Relaxed structures: CaPd4In2

Films of CaPd4In2 were cut with (100) or (101) faces. Each has the bulk's composition, and bare surfaces. Indices refer to the conventional cell of the ordered crystal (I4/mcm). The in-plane lattice was held at the bulk's, and all atoms relaxed.

CaPd4In2 (I4/mcm), relaxed in PBEsol:
{"group": "I4/mcm", "cell": {"a": 7.948, "c": 8.54}, "sites": [["Ca", "4a", 0, 0, 0.25], ["In", "8h", 0.1523, 0.3477, 0.5], ["Pd", "16l", 0.1458, 0.3542, 0.165]]}

The (100) surface of CaPd4In2 (I4/mcm), 7.9 Å film, relaxed in r2SCAN:
28
Lattice="7.9988 0 0 0 8.6026 0 0 0 19.395" pbc="T T F"
In 6.813 0 6.445
In 1.186 4.301 6.445
Pd 1.193 1.405 6.559
Pd 6.806 2.896 6.559
Pd 6.806 5.706 6.559
Pd 1.193 7.197 6.559
Ca 3.999 2.151 7.811
Ca 3.999 6.452 7.811
Pd 6.824 1.403 8.843
Pd 1.175 2.898 8.843
Pd 1.175 5.704 8.843
Pd 6.824 7.2 8.843
In 1.282 0 8.868
In 6.717 4.301 8.868
In 5.281 0 10.527
In 2.717 4.301 10.527
Pd 2.825 1.403 10.552
Pd 5.174 2.898 10.552
Pd 5.174 5.704 10.552
Pd 2.825 7.2 10.552
Ca 0 2.151 11.584
Ca 0 6.452 11.584
Pd 5.192 1.405 12.836
Pd 2.807 2.896 12.836
Pd 2.807 5.706 12.836
Pd 5.192 7.197 12.836
In 2.814 0 12.95
In 5.185 4.301 12.95

The (100) surface of CaPd4In2 (I4/mcm), 7.9 Å film, relaxed in PBEsol:
28
Lattice="7.9476 0 0 0 8.5401 0 0 0 19.395" pbc="T T F"
In 6.758 0 6.454
In 1.189 4.27 6.454
Pd 1.175 1.393 6.579
Pd 6.773 2.877 6.579
Pd 6.773 5.663 6.579
Pd 1.175 7.147 6.579
Ca 3.974 2.135 7.831
Ca 3.974 6.405 7.831
Pd 6.78 1.397 8.843
Pd 1.167 2.873 8.843
Pd 1.167 5.667 8.843
Pd 6.78 7.143 8.843
In 1.265 0 8.884
In 6.683 4.27 8.884
In 5.238 0 10.511
In 2.709 4.27 10.511
Pd 2.807 1.397 10.552
Pd 5.141 2.873 10.552
Pd 5.141 5.667 10.552
Pd 2.807 7.143 10.552
Ca 0 2.135 11.564
Ca 0 6.405 11.564
Pd 5.149 1.393 12.816
Pd 2.799 2.877 12.816
Pd 2.799 5.663 12.816
Pd 5.149 7.147 12.816
In 2.784 0 12.941
In 5.163 4.27 12.941

The (101) surface of CaPd4In2 (I4/mcm), 11.6 Å film, relaxed in r2SCAN:
28
Lattice="7.1058 -0.0015 0 -2.6023 6.6121 0 0 0 24.4132" pbc="T T F"
Pd 3.187 1.578 6.663
In 0.93 2.841 7.316
Pd 5.426 2.807 7.562
Ca -1.324 5.821 7.852
Pd 3.095 4.126 8.137
In 4.804 0.042 8.297
Pd 2.657 1.592 9.244
Pd -0.136 1.427 9.37
In 4.843 3.01 10.197
Pd 3.985 5.528 10.337
Ca 1.306 3.97 10.754
Pd 4.403 0.426 11.103
In 1.701 0.287 11.344
Pd -0.493 1.764 12.079
Pd -1.412 4.373 12.335
In 3.5 5.849 13.07
Pd 0.798 5.709 13.31
Ca 3.895 2.166 13.659
Pd 1.216 0.608 14.076
In 0.358 3.126 14.216
Pd -1.77 4.71 15.043
Pd 2.543 4.544 15.169
In 0.397 6.094 16.116
Pd 2.105 2.009 16.276
Ca 6.524 0.315 16.561
Pd -0.225 3.329 16.851
In 4.27 3.295 17.097
Pd 2.013 4.558 17.75

The (101) surface of CaPd4In2 (I4/mcm), 11.6 Å film, relaxed in PBEsol:
28
Lattice="7.058 0 0 -2.5834 6.5682 0 0 0 24.4132" pbc="T T F"
Pd 3.174 1.594 6.697
In 0.927 2.844 7.354
Pd 5.392 2.779 7.594
Ca -1.318 5.783 7.896
Pd 3.098 4.094 8.168
In 4.771 0.038 8.315
Pd 2.641 1.586 9.258
Pd -0.13 1.417 9.39
In 4.811 2.99 10.218
Pd 3.96 5.498 10.351
Ca 1.299 3.942 10.767
Pd 4.378 0.419 11.105
In 1.696 0.286 11.348
Pd -0.493 1.75 12.073
Pd -1.398 4.346 12.34
In 3.471 5.811 13.065
Pd 0.789 5.678 13.308
Ca 3.868 2.155 13.646
Pd 1.207 0.598 14.062
In 0.356 3.106 14.196
Pd -1.761 4.68 15.023
Pd 2.526 4.51 15.155
In 0.396 6.058 16.098
Pd 2.069 2.002 16.245
Ca 6.485 0.314 16.517
Pd -0.225 3.318 16.819
In 4.24 3.252 17.06
Pd 1.993 4.503 17.716
